Relaxed structures from a DFT study of interstitial Li at the antiphase boundary on (110) in GaP (F-43m); after sliding sideways from the ideal structure

They can include metastable forms, forms that only their symmetry keeps from distorting, and reference structures, such as a clean host or a free molecule. Many lattices were held, and may come from another functional. Learned potentials proposed many of the starting structures, and made any amorphous part.

A periodic cell with the fault and a point defect at one site (108 Ga, 1 Li and 108 P atoms, charge +1), relaxed in r2SCAN:
217
Lattice="0 10.9329 0 -11.5961 0 0 0 0 34.8195" pbc="T T T"
Ga -9.617 2.939 0.905
Ga -5.796 2.934 0.943
Ga -1.974 2.94 0.905
P -11.594 4.327 0.913
P -7.715 4.318 0.935
P -3.877 4.318 0.934
Ga -9.657 8.405 0.947
Ga -5.797 8.399 0.95
Ga -1.936 8.405 0.947
P -11.595 9.765 0.925
P -7.727 9.772 0.93
P -3.866 9.771 0.93
Ga -11.593 0.148 2.864
Ga -7.689 0.176 2.862
Ga -3.901 0.176 2.862
P -9.636 1.561 2.905
P -5.795 1.587 2.905
P -1.953 1.561 2.905
Li 0.001 2.957 2.875
Ga -11.593 5.735 2.865
Ga -7.723 5.674 2.865
Ga -3.867 5.674 2.864
P -5.795 7.045 2.905
P -9.647 7.054 2.905
P -1.943 7.054 2.904
P -11.591 4.342 4.819
P -7.715 4.331 4.795
P -3.873 4.332 4.794
P -11.591 9.779 4.805
P -7.724 9.787 4.798
P -3.863 9.787 4.798
Ga -9.618 2.959 4.893
Ga -5.793 2.955 4.858
Ga -1.968 2.96 4.893
Ga -9.654 8.425 4.853
Ga -5.793 8.42 4.851
Ga -1.933 8.426 4.852
Ga -11.591 0.088 6.819
Ga -7.718 0.086 6.817
Ga -3.867 0.087 6.818
P -9.656 1.501 6.781
P -5.793 1.51 6.771
P -1.929 1.502 6.781
Ga -7.721 5.558 6.821
Ga -3.865 5.558 6.82
P -9.651 6.98 6.77
P -5.793 6.979 6.771
P -1.934 6.981 6.769
Ga -11.591 5.583 6.86
P -9.655 2.595 8.7
P -5.792 2.594 8.696
P -1.93 2.596 8.7
Ga -11.59 4.002 8.674
Ga -7.722 4.013 8.665
Ga -3.863 4.013 8.664
P -9.657 8.064 8.696
P -5.792 8.061 8.697
P -1.928 8.063 8.696
Ga -11.591 9.478 8.665
Ga -7.723 9.478 8.665
Ga -3.862 9.478 8.664
Ga -9.659 1.141 10.626
Ga -5.794 1.142 10.622
Ga -1.929 1.141 10.625
Ga -9.658 6.61 10.622
Ga -5.794 6.609 10.622
Ga -1.93 6.609 10.621
P -11.592 5.252 10.67
P -7.726 5.251 10.669
P -3.862 5.25 10.668
P -11.592 10.718 10.669
P -7.726 10.717 10.668
P -3.862 10.717 10.668
P -5.796 2.527 12.549
P -9.661 7.995 12.549
P -5.796 7.994 12.549
P -1.931 7.994 12.548
P -9.661 2.528 12.55
P -1.93 2.528 12.55
Ga -11.594 3.892 12.596
Ga -7.728 3.892 12.594
Ga -3.864 3.892 12.594
Ga -11.594 9.358 12.594
Ga -7.728 9.358 12.594
Ga -3.863 9.358 12.593
Ga -9.662 1.158 14.497
Ga -5.797 1.159 14.497
Ga -1.932 1.159 14.497
P -7.729 5.262 14.509
P -3.865 5.262 14.509
P 0.001 5.263 14.51
Ga -9.661 6.625 14.496
Ga -5.797 6.626 14.497
Ga -1.932 6.625 14.496
P -7.729 10.728 14.509
P -3.864 10.728 14.509
P 0.001 10.729 14.509
P -9.664 2.527 16.432
P -5.798 2.527 16.432
P -1.933 2.527 16.432
Ga -7.731 3.892 16.434
Ga -3.865 3.892 16.434
Ga 0 3.893 16.435
P -9.664 7.993 16.431
P -5.798 7.993 16.432
P -1.933 7.993 16.432
Ga -7.732 9.358 16.434
Ga -3.865 9.359 16.434
Ga 0 9.359 16.434
Ga -9.665 1.158 18.373
Ga -5.8 1.158 18.373
Ga -1.935 1.158 18.373
P -7.732 5.261 18.354
P -3.867 5.261 18.354
P -0.002 5.261 18.354
Ga -9.664 6.624 18.373
Ga -5.8 6.625 18.373
Ga -1.935 6.624 18.373
P -7.732 10.727 18.354
P -3.867 10.727 18.354
P -0.001 10.727 18.354
P -9.666 2.525 20.314
P -5.801 2.526 20.314
P -1.935 2.526 20.314
Ga -7.734 3.889 20.274
Ga -3.868 3.89 20.274
Ga -0.002 3.89 20.274
P -9.666 7.992 20.314
P -5.801 7.992 20.314
P -1.935 7.992 20.314
Ga -7.734 9.356 20.274
Ga -3.868 9.357 20.274
Ga -0.002 9.356 20.274
Ga -9.668 1.139 22.246
Ga -5.803 1.14 22.246
Ga -1.937 1.14 22.247
P -7.735 5.248 22.194
P -3.869 5.249 22.194
P -0.004 5.249 22.194
Ga -9.668 6.606 22.247
Ga -5.802 6.606 22.246
Ga -1.937 6.607 22.247
P -7.735 10.715 22.194
P -3.869 10.715 22.194
P -0.004 10.715 22.194
P -9.669 2.593 24.165
P -5.803 2.593 24.165
P -1.938 2.594 24.165
Ga -7.736 4.009 24.202
Ga -3.871 4.009 24.202
Ga -0.005 4.01 24.203
P -9.669 8.06 24.165
P -5.803 8.06 24.165
P -1.938 8.061 24.165
Ga -7.737 9.475 24.202
Ga -3.871 9.476 24.202
Ga -0.005 9.476 24.203
Ga -7.736 0.089 26.044
Ga -3.871 0.09 26.044
Ga -0.006 0.091 26.045
Ga -7.736 5.556 26.044
Ga -3.871 5.557 26.044
Ga -0.006 5.558 26.045
P -9.668 1.506 26.088
P -5.804 1.506 26.088
P -1.938 1.507 26.088
P -9.669 6.973 26.089
P -5.803 6.972 26.088
P -1.938 6.973 26.088
Ga -9.667 2.961 27.997
Ga -5.803 2.96 27.999
Ga -1.939 2.96 27.998
Ga -9.667 8.427 28
Ga -5.802 8.426 27.999
Ga -1.938 8.427 27.999
P -7.735 4.318 28.059
P -3.871 4.318 28.058
P -0.005 4.317 28.058
P -7.735 9.784 28.059
P -3.87 9.785 28.059
P -0.005 9.784 28.059
P -9.667 1.574 29.937
P -5.802 1.575 29.939
P -1.936 1.574 29.938
P -9.667 7.041 29.94
P -5.802 7.041 29.94
P -1.937 7.041 29.94
Ga -7.734 0.21 29.973
Ga -3.87 0.21 29.973
Ga -0.004 0.208 29.973
Ga -7.734 5.676 29.973
Ga -3.87 5.677 29.973
Ga -0.004 5.677 29.97
Ga -9.66 2.943 31.869
Ga -5.8 2.939 31.876
Ga -1.939 2.943 31.869
P -7.73 4.306 31.9
P -3.869 4.306 31.9
P -0.002 4.302 31.897
Ga -9.663 8.41 31.874
Ga -5.8 8.406 31.876
Ga -1.937 8.41 31.874
P -7.731 9.772 31.9
P -3.869 9.772 31.9
P -0.002 9.772 31.901
Ga -7.724 0.202 33.817
Ga -3.873 0.202 33.818
Ga 0 0.204 33.818
P -9.661 1.567 33.813
P -5.798 1.575 33.825
P -1.935 1.567 33.814
Ga -7.726 5.673 33.814
Ga -3.871 5.674 33.814
Ga 0 5.704 33.78
P -9.656 7.045 33.827
P -5.798 7.044 33.826
P -1.94 7.045 33.827

A periodic cell with the fault and a point defect at one site (108 Ga, 1 Li and 108 P atoms, charge +1), relaxed in r2SCAN:
217
Lattice="0 10.9329 0 -11.5961 0 0 0 0 34.8195" pbc="T T T"
P -7.731 4.309 0.946
P -3.866 4.31 0.946
P -0.001 4.308 0.945
P -7.731 9.776 0.946
P -3.866 9.776 0.946
P 0 9.775 0.945
Ga -9.663 2.945 0.966
Ga -5.798 2.946 0.966
Ga -1.934 2.945 0.966
Ga -9.663 8.412 0.965
Ga -5.798 8.412 0.966
Ga -1.934 8.412 0.965
Ga -7.731 0.214 2.867
Ga -3.866 0.214 2.868
Ga 0 0.213 2.866
P -9.664 1.578 2.906
P -5.799 1.578 2.906
P -1.933 1.577 2.906
Ga -7.731 5.68 2.867
Ga -3.866 5.68 2.868
Ga -0.001 5.679 2.866
P -9.664 7.044 2.905
P -5.799 7.045 2.907
P -1.933 7.044 2.905
Ga -9.665 2.963 4.84
Ga -5.8 2.964 4.841
Ga -1.934 2.963 4.84
P -7.733 4.322 4.787
P -3.867 4.321 4.787
P -0.002 4.32 4.786
Ga -9.665 8.429 4.84
Ga -5.8 8.431 4.841
Ga -1.934 8.429 4.84
P -7.733 9.788 4.787
P -3.867 9.787 4.787
P -0.002 9.787 4.786
Ga -7.734 0.093 6.796
Ga -3.868 0.094 6.796
Ga -0.002 0.092 6.796
P -9.666 1.509 6.757
P -5.801 1.509 6.757
P -1.935 1.508 6.757
Ga -7.733 5.56 6.796
Ga -3.868 5.56 6.796
Ga -0.002 5.558 6.795
P -9.666 6.975 6.757
P -5.8 6.976 6.757
P -1.934 6.975 6.757
Ga -7.734 4.012 8.638
Ga -3.868 4.012 8.638
Ga -0.003 4.011 8.637
Ga -7.734 9.478 8.638
Ga -3.868 9.479 8.638
Ga -0.003 9.477 8.638
P -9.666 2.595 8.68
P -5.801 2.596 8.68
P -1.935 2.595 8.68
P -9.666 8.062 8.68
P -5.801 8.063 8.68
P -1.935 8.062 8.68
Ga -9.665 1.14 10.592
Ga -5.801 1.141 10.592
Ga -1.937 1.14 10.592
P -0.003 5.25 10.65
Ga -9.665 6.607 10.592
Ga -5.801 6.608 10.592
Ga -1.937 6.607 10.592
P -7.733 5.249 10.651
P -3.869 5.249 10.651
P -7.733 10.716 10.651
P -3.869 10.716 10.651
P -0.003 10.716 10.651
P -9.667 2.526 12.53
P -5.8 2.525 12.532
P -1.935 2.526 12.531
P -9.667 7.993 12.531
P -5.801 7.991 12.532
P -1.935 7.992 12.531
Ga -7.733 3.889 12.566
Ga -3.868 3.89 12.567
Ga -0.004 3.891 12.564
Ga -7.733 9.356 12.566
Ga -3.868 9.356 12.566
Ga -0.003 9.358 12.566
Ga -9.665 1.155 14.462
Ga -5.8 1.157 14.467
Ga -1.936 1.157 14.466
P -7.733 5.261 14.491
P -3.868 5.26 14.492
P -0.002 5.261 14.49
Ga -9.665 6.624 14.466
Ga -5.799 6.624 14.468
Ga -1.936 6.624 14.467
P -7.732 10.725 14.492
P -3.868 10.726 14.492
P -0.003 10.726 14.493
P -9.665 2.529 16.409
P -5.797 2.524 16.415
P -1.936 2.524 16.414
Ga -7.727 3.89 16.402
Ga -3.866 3.892 16.407
Ga -0.006 3.891 16.402
P -9.665 7.992 16.415
P -5.797 7.992 16.415
P -1.935 7.991 16.415
Ga -7.73 9.356 16.407
Ga -3.866 9.359 16.408
Ga -0.003 9.356 16.407
Ga -9.664 1.127 18.307
Ga -5.792 1.16 18.347
Ga -1.938 1.16 18.346
P -7.729 5.266 18.328
P -3.866 5.258 18.339
P -0.002 5.266 18.329
Ga -9.664 6.627 18.348
Ga -5.791 6.629 18.349
Ga -1.939 6.628 18.349
P -7.722 10.722 18.342
P -3.865 10.723 18.341
P -0.009 10.722 18.342
Ga -7.689 3.896 20.226
Ga -0.039 3.894 20.226
P -9.661 2.502 20.282
P -5.786 2.515 20.308
P -1.942 2.515 20.308
Ga -3.864 3.897 20.257
P -9.663 7.999 20.294
P -5.795 7.991 20.303
P -1.934 7.99 20.302
Ga -7.725 9.359 20.262
Ga -3.864 9.363 20.263
Ga -0.005 9.358 20.261
Ga -5.79 1.139 22.249
Ga -1.937 1.14 22.249
Li -9.664 3.904 22.214
P -3.865 5.232 22.198
P -7.705 5.27 22.194
P -0.023 5.27 22.193
P -7.715 10.701 22.195
P -3.863 10.708 22.195
P -0.012 10.701 22.194
Ga -9.662 1.08 22.251
Ga -5.755 6.642 22.252
Ga -1.975 6.641 22.251
Ga -9.662 6.679 22.25
P -9.66 2.557 24.211
P -5.785 2.58 24.173
P -1.94 2.58 24.173
Ga -3.863 4.013 24.226
P -9.661 8.074 24.186
P -5.794 8.062 24.181
P -1.932 8.061 24.18
Ga -7.722 9.483 24.221
Ga -3.862 9.485 24.218
Ga -0.004 9.483 24.219
Ga -7.688 4.013 24.252
Ga -0.036 4.014 24.251
Ga -7.715 0.082 26.074
Ga -3.862 0.086 26.071
Ga -0.01 0.081 26.073
P -9.661 1.49 26.136
P -5.792 1.507 26.106
P -1.932 1.508 26.106
Ga -11.595 5.567 26.085
Ga -7.725 5.567 26.085
Ga -3.862 5.553 26.073
P -9.66 6.974 26.102
P -5.791 6.974 26.104
P -1.934 6.974 26.104
Ga -9.661 2.967 28.048
Ga -5.793 2.958 28.033
Ga -1.934 2.958 28.033
Ga -9.661 8.425 28.034
Ga -5.794 8.424 28.034
Ga -1.933 8.424 28.033
P -7.726 4.318 28.081
P -3.864 4.319 28.079
P -0.001 4.318 28.08
P -7.728 9.782 28.079
P -3.864 9.784 28.077
P 0.001 9.781 28.079
Ga -7.728 0.209 30.006
Ga -3.864 0.209 30.005
Ga -0.001 0.207 30.006
P -9.663 1.571 29.963
P -5.797 1.574 29.959
P -1.932 1.573 29.959
Ga -7.729 5.678 30.007
Ga -3.865 5.676 30.006
Ga 0 5.677 30.008
P -9.663 7.04 29.96
P -5.797 7.041 29.96
P -1.933 7.04 29.96
Ga -9.662 2.944 31.911
Ga -5.797 2.943 31.908
Ga -1.933 2.943 31.908
P -7.73 4.307 31.92
P -3.865 4.307 31.92
P 0 4.307 31.92
Ga -9.662 8.411 31.908
Ga -5.797 8.41 31.909
Ga -1.933 8.41 31.908
P -7.73 9.774 31.92
P -3.865 9.774 31.92
P 0 9.773 31.921
Ga -7.731 0.211 33.847
Ga -3.865 0.211 33.847
Ga 0 0.21 33.847
P -9.664 1.576 33.844
P -5.798 1.577 33.843
P -1.932 1.577 33.843
Ga -7.731 5.677 33.847
Ga -3.865 5.677 33.847
Ga 0 5.677 33.847
P -9.663 7.043 33.842
P -5.798 7.043 33.843
P -1.933 7.043 33.843

A periodic cell with the fault and a point defect at one site (108 Ga, 1 Li and 108 P atoms, charge +1), relaxed in r2SCAN:
217
Lattice="0 10.9329 0 -11.5961 0 0 0 0 34.8195" pbc="T T T"
P -11.591 4.31 0.944
P -7.725 4.311 0.945
P -3.861 4.311 0.945
P -11.591 9.777 0.944
P -7.725 9.777 0.945
P -3.861 9.777 0.944
Ga -9.658 2.947 0.964
Ga -5.793 2.947 0.965
Ga -1.928 2.947 0.963
Ga -9.658 8.414 0.965
Ga -5.793 8.413 0.965
Ga -1.928 8.414 0.964
Ga -11.591 0.214 2.865
Ga -7.725 0.215 2.867
Ga -3.86 0.214 2.866
P -9.657 1.579 2.904
P -5.792 1.579 2.906
P -1.927 1.579 2.904
Ga -11.59 5.681 2.865
Ga -7.725 5.681 2.867
Ga -3.859 5.681 2.866
P -9.657 7.045 2.905
P -5.792 7.045 2.906
P -1.927 7.045 2.904
Ga -9.658 2.964 4.839
Ga -5.791 2.965 4.84
Ga -1.927 2.963 4.839
P -11.59 4.322 4.784
P -7.725 4.322 4.786
P -3.859 4.322 4.786
Ga -9.658 8.43 4.839
Ga -5.792 8.431 4.84
Ga -1.927 8.43 4.839
P -11.59 9.788 4.785
P -7.725 9.788 4.785
P -3.859 9.788 4.785
Ga -11.591 0.092 6.795
Ga -7.725 0.094 6.795
Ga -3.859 0.094 6.795
P -9.658 1.509 6.756
P -5.793 1.509 6.757
P -1.927 1.509 6.756
Ga -11.591 5.559 6.794
Ga -7.726 5.561 6.796
Ga -3.859 5.56 6.796
P -9.658 6.976 6.756
P -5.793 6.976 6.757
P -1.927 6.976 6.756
Ga -11.592 4.011 8.635
Ga -7.727 4.013 8.638
Ga -3.86 4.012 8.637
Ga -11.592 9.479 8.638
Ga -7.726 9.479 8.637
Ga -3.861 9.479 8.637
P -9.659 2.596 8.68
P -5.794 2.597 8.68
P -1.928 2.595 8.68
P -9.659 8.063 8.679
P -5.794 8.063 8.68
P -1.928 8.062 8.68
Ga -9.659 1.142 10.593
Ga -5.794 1.142 10.592
Ga -1.93 1.141 10.593
P -11.592 5.252 10.646
Ga -9.659 6.609 10.592
Ga -5.794 6.608 10.592
Ga -1.93 6.608 10.592
P -3.862 5.25 10.651
P -7.727 5.251 10.651
P -11.592 10.718 10.651
P -7.726 10.717 10.651
P -3.862 10.716 10.651
P -9.66 2.527 12.533
P -5.795 2.528 12.531
P -1.93 2.527 12.533
P -9.66 7.995 12.532
P -5.795 7.992 12.533
P -1.93 7.993 12.532
Ga -11.593 3.892 12.559
Ga -7.728 3.893 12.567
Ga -3.863 3.892 12.567
Ga -11.593 9.359 12.567
Ga -7.726 9.358 12.567
Ga -3.863 9.358 12.567
Ga -9.66 1.158 14.469
Ga -5.796 1.164 14.468
Ga -1.931 1.158 14.468
P -11.593 5.265 14.483
P -7.728 5.261 14.495
P -3.864 5.261 14.495
Ga -9.658 6.627 14.467
Ga -5.796 6.628 14.471
Ga -1.933 6.626 14.468
P -11.594 10.729 14.493
P -7.727 10.73 14.492
P -3.866 10.731 14.492
P -9.66 2.525 16.42
P -5.796 2.526 16.419
P -1.932 2.525 16.42
Ga -11.594 3.883 16.384
Ga -7.729 3.894 16.411
Ga -3.864 3.893 16.411
P -9.658 8.001 16.412
P -5.796 7.994 16.42
P -1.934 8 16.412
Ga -11.594 9.361 16.408
Ga -7.726 9.366 16.409
Ga -3.867 9.366 16.408
P -7.733 5.257 18.344
P -3.861 5.256 18.344
P 0.001 5.301 18.284
Ga -9.645 6.647 18.35
Ga -5.797 6.618 18.349
Ga -1.95 6.647 18.35
P -11.594 10.726 18.343
P -7.73 10.731 18.345
P -3.863 10.731 18.344
Ga -9.666 1.158 18.354
Ga -5.796 1.163 18.355
Ga -1.927 1.157 18.353
Ga 0.001 3.967 20.165
Ga -7.723 9.341 20.243
Ga -3.871 9.34 20.242
P -9.668 2.527 20.321
P -5.797 2.528 20.307
P -1.926 2.527 20.319
Ga -7.726 3.905 20.272
Ga -3.868 3.904 20.271
P -9.667 7.993 20.314
P -5.797 7.975 20.3
P -1.926 7.993 20.314
Ga 0.001 9.368 20.262
Ga -2.042 1.068 22.249
Ga -5.797 1.167 22.25
P -11.595 5.24 22.191
P -7.725 5.25 22.197
P -3.868 5.25 22.197
Ga -9.651 6.61 22.249
Ga -1.942 6.61 22.25
P -11.595 10.732 22.197
P -7.673 10.664 22.194
P -3.922 10.663 22.194
Ga -9.553 1.069 22.25
Li -0.002 2.548 22.276
Ga -5.796 6.615 22.25
P -9.659 2.594 24.168
P -5.795 2.597 24.175
P -1.933 2.593 24.167
Ga -7.722 4.026 24.214
Ga -3.869 4.026 24.214
P -5.796 8.047 24.182
P -9.665 8.06 24.168
P -1.925 8.06 24.168
Ga -11.593 9.487 24.221
Ga -7.724 9.465 24.236
Ga -3.869 9.464 24.236
Ga -11.595 4.091 24.304
Ga -11.593 0.088 26.071
Ga -7.728 0.095 26.066
Ga -3.862 0.094 26.066
P -9.666 1.511 26.099
P -5.795 1.511 26.099
P -1.924 1.511 26.098
Ga -11.592 5.619 26.14
Ga -7.728 5.554 26.073
Ga -3.86 5.555 26.072
P -9.648 6.993 26.104
P -5.795 6.968 26.107
P -1.941 6.993 26.105
Ga -9.655 2.963 28.03
Ga -5.793 2.961 28.029
Ga -1.932 2.963 28.03
Ga -9.655 8.438 28.037
Ga -5.794 8.429 28.029
Ga -1.932 8.438 28.037
P -11.591 4.319 28.091
P -7.726 4.321 28.077
P -3.861 4.321 28.077
P -11.591 9.79 28.077
P -7.724 9.794 28.075
P -3.864 9.794 28.075
Ga -11.592 0.214 30.005
Ga -7.725 0.216 30.004
Ga -3.863 0.216 30.004
P -9.659 1.578 29.956
P -5.793 1.581 29.958
P -1.928 1.578 29.956
Ga -11.591 5.683 30.014
Ga -7.726 5.681 30.004
Ga -3.861 5.681 30.004
P -9.658 7.046 29.958
P -5.793 7.046 29.957
P -1.929 7.046 29.958
Ga -9.657 2.947 31.907
Ga -5.793 2.948 31.908
Ga -1.93 2.947 31.907
P -11.592 4.309 31.922
P -7.726 4.311 31.918
P -3.861 4.312 31.918
Ga -9.658 8.414 31.908
Ga -5.793 8.413 31.907
Ga -1.929 8.414 31.907
P -11.591 9.777 31.918
P -7.726 9.777 31.917
P -3.861 9.778 31.918
Ga -11.591 0.213 33.845
Ga -7.726 0.213 33.845
Ga -3.861 0.213 33.845
P -9.658 1.578 33.84
P -5.793 1.579 33.841
P -1.928 1.579 33.84
Ga -11.592 5.681 33.847
Ga -7.726 5.68 33.846
Ga -3.861 5.68 33.846
P -9.658 7.046 33.842
P -5.794 7.046 33.841
P -1.928 7.046 33.841

A periodic cell with the fault and a point defect at one site (108 Ga, 1 Li and 108 P atoms, charge +1), relaxed in r2SCAN:
217
Lattice="0 10.9329 0 -11.5961 0 0 0 0 34.8195" pbc="T T T"
Ga -5.8 2.941 0.95
P -7.732 4.305 0.939
P -3.867 4.305 0.939
P -0.002 4.303 0.936
Ga -9.664 8.407 0.949
Ga -5.8 8.406 0.95
Ga -1.935 8.408 0.949
P -7.732 9.771 0.939
P -3.868 9.771 0.939
P -0.002 9.77 0.94
Ga -9.664 2.941 0.95
Ga -1.936 2.941 0.951
Ga -0.002 5.678 2.844
Ga -7.732 0.208 2.853
Ga -3.869 0.209 2.853
Ga -0.002 0.208 2.852
P -9.666 1.572 2.901
P -5.801 1.574 2.899
P -1.935 1.572 2.902
Ga -7.733 5.674 2.853
Ga -3.868 5.674 2.853
P -9.665 7.04 2.9
P -5.801 7.039 2.9
P -1.936 7.04 2.899
Ga -9.664 2.957 4.828
Ga -5.801 2.954 4.829
Ga -1.939 2.956 4.829
P -7.734 4.314 4.78
P -3.869 4.314 4.78
P -0.003 4.312 4.767
Ga -9.663 8.432 4.821
Ga -5.802 8.422 4.828
Ga -1.94 8.431 4.821
P -7.731 9.787 4.783
P -3.872 9.787 4.782
P -0.004 9.783 4.779
Ga -0.003 5.611 6.72
P -5.802 6.96 6.749
Ga -7.735 0.088 6.791
Ga -3.869 0.088 6.791
Ga -0.004 0.08 6.786
P -9.673 1.504 6.76
P -5.802 1.503 6.758
P -1.931 1.504 6.76
Ga -7.736 5.547 6.784
Ga -3.868 5.547 6.784
P -9.656 6.986 6.753
P -1.948 6.985 6.753
Ga -7.728 4.019 8.643
Ga -3.874 4.018 8.644
Ga -0.003 4.083 8.557
Ga -7.728 9.458 8.621
Ga -3.873 9.458 8.621
Ga -0.003 9.479 8.636
P -9.665 2.586 8.691
P -5.802 2.59 8.682
P -1.938 2.586 8.692
P -5.801 8.04 8.674
P -9.671 8.053 8.689
P -1.931 8.052 8.689
Ga -9.556 1.063 10.609
Ga -2.043 1.062 10.609
Ga -5.8 1.161 10.607
Li -0.003 2.55 10.603
Ga -9.654 6.603 10.608
Ga -5.8 6.608 10.605
Ga -1.946 6.603 10.608
P -7.729 5.244 10.66
P -3.872 5.243 10.66
P -0.002 5.234 10.669
P -7.676 10.658 10.663
P -3.924 10.657 10.663
P -0.001 10.726 10.66
P -9.669 2.522 12.539
P -5.798 2.522 12.55
P -1.927 2.522 12.54
P -9.669 7.987 12.543
P -1.928 7.987 12.543
Ga -7.726 3.899 12.586
Ga -3.87 3.898 12.587
P -5.799 7.967 12.556
Ga -7.724 9.334 12.614
Ga -3.873 9.334 12.614
Ga -0.001 9.362 12.596
Ga 0 3.964 12.699
Ga -9.666 1.15 14.505
Ga -1.928 1.15 14.505
Ga -5.797 1.157 14.501
P -7.733 5.25 14.514
P -3.861 5.25 14.514
Ga -9.644 6.642 14.508
Ga -5.797 6.611 14.507
Ga -1.951 6.642 14.508
P -7.73 10.724 14.512
P -3.865 10.724 14.512
P 0.001 10.72 14.515
P 0.001 5.298 14.578
P -9.66 2.518 16.437
P -5.796 2.52 16.437
P -1.932 2.518 16.437
Ga -7.729 3.887 16.447
Ga -3.863 3.887 16.447
P -9.658 7.995 16.446
P -5.796 7.987 16.436
P -1.934 7.995 16.445
Ga -11.594 9.355 16.449
Ga -7.725 9.36 16.448
Ga -3.866 9.36 16.448
Ga -11.594 3.877 16.475
Ga -9.659 1.151 18.388
Ga -5.796 1.157 18.388
Ga -1.932 1.151 18.388
P -11.593 5.259 18.375
P -7.727 5.255 18.363
P -3.864 5.255 18.363
Ga -9.657 6.62 18.39
Ga -5.795 6.622 18.385
Ga -1.934 6.62 18.39
P -11.594 10.723 18.364
P -7.726 10.723 18.365
P -3.866 10.724 18.366
P -9.66 2.521 20.324
P -5.795 2.522 20.325
P -1.93 2.521 20.324
Ga -11.593 3.885 20.297
Ga -7.727 3.886 20.29
Ga -3.863 3.886 20.291
P -9.66 7.987 20.326
P -5.795 7.986 20.324
P -1.93 7.988 20.325
Ga -11.593 9.352 20.29
Ga -7.727 9.352 20.291
Ga -3.864 9.352 20.291
P -11.593 5.244 22.21
P -7.728 5.244 22.206
P -3.862 5.244 22.206
P -11.593 10.71 22.205
P -7.727 10.71 22.207
P -3.863 10.71 22.206
Ga -9.66 1.134 22.263
Ga -5.795 1.136 22.264
Ga -1.93 1.135 22.263
Ga -9.66 6.602 22.265
Ga -5.795 6.601 22.264
Ga -1.93 6.602 22.264
P -9.661 2.588 24.177
P -5.796 2.59 24.177
P -1.93 2.589 24.176
Ga -11.594 4.004 24.221
Ga -7.729 4.005 24.219
Ga -3.862 4.005 24.219
P -9.661 8.055 24.178
P -5.795 8.056 24.177
P -1.93 8.056 24.177
Ga -11.593 9.472 24.219
Ga -7.728 9.471 24.22
Ga -3.863 9.472 24.219
Ga -11.594 0.086 26.062
Ga -7.728 0.086 26.062
Ga -3.862 0.087 26.061
P -9.661 1.501 26.1
P -5.795 1.502 26.1
P -1.93 1.502 26.1
Ga -11.594 5.552 26.063
Ga -7.728 5.553 26.061
Ga -3.862 5.553 26.061
P -9.661 6.968 26.101
P -5.795 6.968 26.1
P -1.93 6.969 26.1
Ga -9.661 2.956 28.018
Ga -5.796 2.957 28.016
Ga -1.931 2.956 28.018
Ga -9.661 8.423 28.018
Ga -5.796 8.423 28.016
Ga -1.931 8.423 28.018
P -11.594 4.314 28.072
P -7.729 4.314 28.071
P -3.863 4.314 28.07
P -11.594 9.78 28.071
P -7.729 9.781 28.071
P -3.863 9.781 28.07
Ga -11.595 0.206 29.991
Ga -7.729 0.207 29.99
Ga -3.865 0.207 29.989
P -9.662 1.571 29.953
P -5.797 1.572 29.951
P -1.932 1.571 29.953
Ga -11.595 5.673 29.991
Ga -7.729 5.673 29.99
Ga -3.865 5.673 29.99
P -9.662 7.037 29.953
P -5.797 7.038 29.951
P -1.931 7.037 29.952
Ga -9.662 2.94 31.893
Ga -5.797 2.939 31.892
Ga -1.933 2.939 31.893
P -7.729 4.304 31.912
P -3.865 4.304 31.912
P 0 4.303 31.912
Ga -9.662 8.407 31.892
Ga -5.797 8.406 31.892
Ga -1.933 8.407 31.892
P -7.729 9.77 31.912
P -3.865 9.771 31.912
P 0 9.77 31.913
Ga -7.731 0.207 33.831
Ga -3.866 0.207 33.831
Ga 0 0.206 33.832
P -9.664 1.572 33.836
P -5.798 1.573 33.835
P -1.933 1.572 33.837
Ga -7.731 5.673 33.83
Ga -3.865 5.673 33.83
Ga -0.001 5.673 33.829
P -9.664 7.039 33.835
P -5.798 7.039 33.835
P -1.933 7.039 33.835
